Relaxed surfaces of CuGaTeS (Cc)

Miller indices refer to the conventional cell with roughly a = 8.1 Å, b = 8.1 Å, c = 6.9 Å, beta = 125.2°. A slab's termination, or an adsorbate's site, needn't be the most stable one. Unless it was free, the lattice is the bulk crystal's, which may come from another functional.

A (010) slab (6 Cu, 6 Ga, 6 S and 6 Te atoms), relaxed in r2SCAN:
24
Lattice="6.8538 0 0 -2.263 6.5776 0 0 0 24.5585" pbc="T T F"
Te 3.283 2.357 7.081
S -1.277 5.444 7.058
Ga 0.507 6.486 7.741
Cu 5.542 3.391 7.889
Cu -2.082 6.497 8.899
S -0.027 2.211 9.277
Ga 2.174 3.041 9.343
Te 2.326 5.655 9.361
Ga 5.59 2.953 11.142
S 3.356 2.285 11.237
Te -1.151 5.578 11.216
Cu 1.228 6.573 11.521
Cu 2.359 3.285 13.038
Te -0.02 2.29 13.342
S 2.224 5.574 13.322
Ga 4.458 6.241 13.416
Te 3.458 2.366 15.198
Ga 1.042 6.33 15.216
S -1.159 5.5 15.281
Cu -0.951 3.209 15.659
Cu 6.674 0.102 16.67
Ga 1.639 3.197 16.817
S -0.145 2.155 17.501
Te 2.152 5.646 17.478

A (010) slab (6 Cu, 6 Ga, 6 S and 6 Te atoms), relaxed in r2SCAN:
24
Lattice="6.8538 0 0 -2.263 6.5776 0 0 0 24.7197" pbc="T T F"
Te 2.136 5.586 6.908
S -0.085 2.308 7.491
Cu 6.352 0.157 7.907
Ga 1.886 3.343 8.026
S 3.375 2.166 9.297
Ga 5.535 3.006 9.289
Cu 1.418 6.369 9.282
Te -1.097 5.6 9.395
Cu 2.314 3.242 11.031
S 2.294 5.55 11.271
Te -0.058 2.317 11.488
Ga 4.505 6.265 11.574
Ga 1.078 6.265 13.146
Te 3.369 2.317 13.232
S -1.133 5.55 13.449
Cu -1.113 3.242 13.689
Te 2.33 5.6 15.324
S -0.052 2.166 15.423
Ga 2.108 3.006 15.431
Cu -2.009 6.369 15.438
Ga 5.313 3.343 16.694
Cu 2.925 0.157 16.813
S 3.342 2.308 17.229
Te -1.291 5.586 17.812

A (11-1) slab (6 Cu, 6 Ga, 6 S and 6 Te atoms), relaxed in r2SCAN with the first 10 atoms held:
24
Lattice="5.6732 0 0 -2.7758 6.3238 0 0 0 28.5496" pbc="T T F"
Te 3.744 3.48 11.335
Cu -0.525 1.466 12.172
S 0.944 6.024 12.526
Cu 2.04 4.117 13.164
S 0.916 2.21 13.788
Ga 2.314 0.39 14.254
Te -1.966 4.723 15.055
Ga -0.303 2.815 15.683
Te 3.747 0.879 16.377
Cu 2.375 5.19 17.214
S 3.515 2.33 7.304
Cu -0.586 3.651 7.889
Cu 4.507 0.639 8.362
S 0.974 4.849 8.767
Ga 2.4 2.976 9.152
Te 0.812 1.01 9.953
Ga -0.326 5.425 10.649
S 0.934 3.414 17.579
Cu 2.116 1.582 18.251
S -1.731 5.898 18.712
Ga -0.465 3.992 19.374
Ga 2.177 6.274 20.037
Te 3.632 2.122 20.278
Te 1.015 4.524 21.429

A (20-1) slab (6 Cu, 6 Ga, 6 S and 6 Te atoms), relaxed in r2SCAN with the first 8 atoms held:
24
Lattice="6.9062 0 0 -2.2436 6.5316 0 0 0 24.6341" pbc="T T F"
Ga -0.536 4.244 11.14
Te 6.242 1.646 11.325
S 1.692 4.952 11.267
Cu 3.834 0.697 11.489
Ga 2.736 4.045 13.145
S 2.791 1.708 13.272
Te 5.152 5.01 13.33
Cu 0.604 1.064 13.494
Te 1.754 4.699 6.884
S 6.32 1.582 7.356
Ga 4.391 0.455 7.77
Cu -0.394 3.798 7.888
Ga 0.528 0.727 9.16
Cu 2.824 4.446 9.251
S 5.141 4.937 9.266
Te 2.878 1.782 9.36
Ga 3.998 1.032 15.172
S 6.218 1.816 15.279
Te 1.566 4.955 15.28
Cu -0.89 4.113 15.634
Ga 0.675 0.588 16.637
Cu 3.37 4.102 16.768
Te 2.881 1.716 17.445
S -1.753 5.104 17.489

A (110) slab (6 Cu, 6 Ga, 6 S and 6 Te atoms), relaxed in r2SCAN with the first 10 atoms held:
24
Lattice="5.6732 0 0 -2.7731 6.2678 0 0 0 28.9479" pbc="T T F"
Te 0.847 0.28 11.644
Cu -0.858 2.129 12.217
Te 0.81 4.011 12.853
Cu -0.522 6.025 13.76
S 3.692 1.499 14.122
Ga 2.473 3.382 14.761
S -1.951 5.26 15.392
Ga 5.089 0.793 15.863
Te 0.85 2.791 16.731
Cu -0.855 4.64 17.304
Te 1.139 1.624 7.407
Cu 5.092 0.075 8.093
Cu -0.255 3.121 8.923
S 0.824 5.187 9.106
Ga 2.354 0.912 9.578
S 3.699 2.725 10.296
Ga 2.327 4.546 10.794
Te 3.587 0.255 17.955
Cu 2.192 2.239 18.897
S 3.649 4.003 19.178
Ga 2.44 5.925 19.926
Ga -0.192 3.483 20.435
S 0.816 1.485 20.558
Te 0.927 5.211 21.903
